Relaxed point defects in AsCu3S4 (Pmn21)

Each is one defect in a periodic cell, named by the atoms that it adds and removes. Nearby atoms may have rearranged, and its site needn't be the most stable one. Unless it was free, the lattice is the bulk crystal's, which may come from another functional.

One interstitial Cu atom (As8Cu25S32, charge +1), relaxed in r2SCAN:
65
Lattice="7.3725 6.407 -6.127 7.3725 -6.407 -6.127 -7.3725 6.407 -6.127" pbc="T T T"
S 7.368 5.297 -16.14
Cu 5.521 4.294 -15.298
Cu 9.199 4.298 -15.278
S 3.69 1.109 -13.094
S 11.062 1.138 -13.063
S 3.691 7.546 -13.074
S 7.402 0.984 -13.03
S 1.819 4.259 -13.03
S 5.555 4.257 -13.03
S 9.205 4.259 -13.015
S 1.829 10.67 -13.011
Cu 1.811 2.077 -12.253
Cu 3.686 5.435 -12.261
Cu 5.57 2.081 -12.25
Cu 9.219 2.126 -12.215
As 7.388 5.325 -12.25
Cu 1.841 8.527 -12.22
Cu 3.689 3.26 -10.999
S 7.377 -1.112 -10.013
S 3.687 -1.044 -9.962
S 11.058 -0.985 -9.964
S 9.246 2.175 -9.954
S 0.005 5.29 -10.011
S 7.371 5.291 -10.013
S 3.685 5.449 -9.954
S 1.844 8.572 -9.956
S 1.86 2.111 -9.937
S 5.508 2.109 -9.931
S -1.872 2.175 -9.948
S -1.857 8.562 -9.948
Cu 9.224 -2.113 -9.172
As 11.06 1.097 -9.191
Cu 1.855 4.287 -9.167
Cu 5.52 4.287 -9.167
Cu 0.001 7.405 -9.176
As 3.687 7.57 -9.17
Cu 5.547 -2.111 -9.147
Cu -0.092 0.97 -9.147
As 3.685 0.988 -9.115
Cu 7.478 0.967 -9.15
Cu -1.836 4.307 -9.145
Cu 9.212 4.307 -9.146
S 7.348 -5.421 -6.903
S 5.547 -2.152 -6.886
S 0 1.002 -6.893
S 7.38 1.003 -6.895
S 3.69 1.098 -6.892
S -1.824 4.26 -6.884
S 1.841 4.257 -6.889
S 5.54 4.253 -6.889
Cu 5.531 -4.282 -6.081
As 7.361 -1.079 -6.12
Cu 3.687 -1.021 -6.086
Cu -1.832 2.121 -6.089
Cu 1.84 2.118 -6.089
Cu 5.539 2.118 -6.083
As 0.008 5.308 -6.128
As 7.369 5.311 -6.128
Cu -3.686 5.407 -6.107
Cu 3.689 5.422 -6.114
S 3.687 -1.001 -3.823
S -1.847 2.167 -3.826
S 1.853 2.153 -3.825
As 3.686 1.087 -3.09
Cu 0 0.998 -3.049

As in place of one S atom (As9Cu24S31, charge -2, atomic moments summing to 0.8 μB), loosely relaxed in r2SCAN:
64
Lattice="7.3725 6.407 -6.127 7.3725 -6.407 -6.127 -7.3725 6.407 -6.127" pbc="T T T"
S 7.379 5.339 -16.09
Cu 5.574 4.286 -15.25
As 3.693 7.499 -15.31
Cu 9.185 4.287 -15.238
S 3.661 7.422 -13.061
S 7.369 0.92 -13.018
S 3.685 1.203 -13.011
S 11.058 1.199 -13.006
S 1.801 4.228 -13.012
S 5.581 4.209 -12.984
S 9.16 4.204 -12.976
S 1.98 10.655 -13.042
Cu 3.695 5.307 -12.274
Cu 1.788 2.075 -12.231
Cu 5.593 2.063 -12.208
Cu 9.148 2.056 -12.207
As 0 5.317 -12.22
As 7.374 5.398 -12.244
Cu 1.856 8.535 -12.249
S 7.374 -1.094 -9.978
S -1.867 2.176 -9.978
S 1.874 2.169 -9.978
S 7.367 5.245 -9.992
S -0.004 5.272 -9.964
S 3.703 5.437 -10.035
S -1.842 8.571 -9.972
S 1.843 8.576 -9.973
S 3.669 -0.996 -9.933
S 11.083 -0.997 -9.93
S 5.525 2.141 -9.942
S 9.229 2.137 -9.942
Cu 5.539 -2.12 -9.169
Cu 9.211 -2.111 -9.16
Cu 0.001 1.048 -9.187
As 3.684 1.091 -9.182
Cu -1.913 4.328 -9.189
Cu 1.898 4.313 -9.183
Cu 5.494 4.288 -9.18
Cu 9.232 4.284 -9.176
Cu 0.001 7.41 -9.171
As -3.668 7.501 -9.17
As 3.669 7.503 -9.167
Cu 7.373 1.004 -9.143
S 7.374 -5.476 -6.91
S 5.567 -2.179 -6.891
S 3.715 1.015 -6.934
S 7.371 1.028 -6.877
As 0.002 1.257 -6.889
S 5.385 4.243 -6.922
S -2.091 4.278 -6.946
S 2.08 4.277 -6.937
As -0.005 5.161 -6.173
Cu 5.585 -4.332 -6.105
Cu 3.677 -1.101 -6.149
Cu 5.518 2.125 -6.121
Cu -1.992 2.2 -6.093
Cu 2 2.203 -6.083
As 7.369 5.192 -6.141
Cu -3.739 5.529 -6.07
Cu 3.737 5.523 -6.069
S 3.652 -0.969 -3.911
S -1.871 2.151 -3.83
S 1.875 2.158 -3.821
Cu 0.002 0.971 -3.058
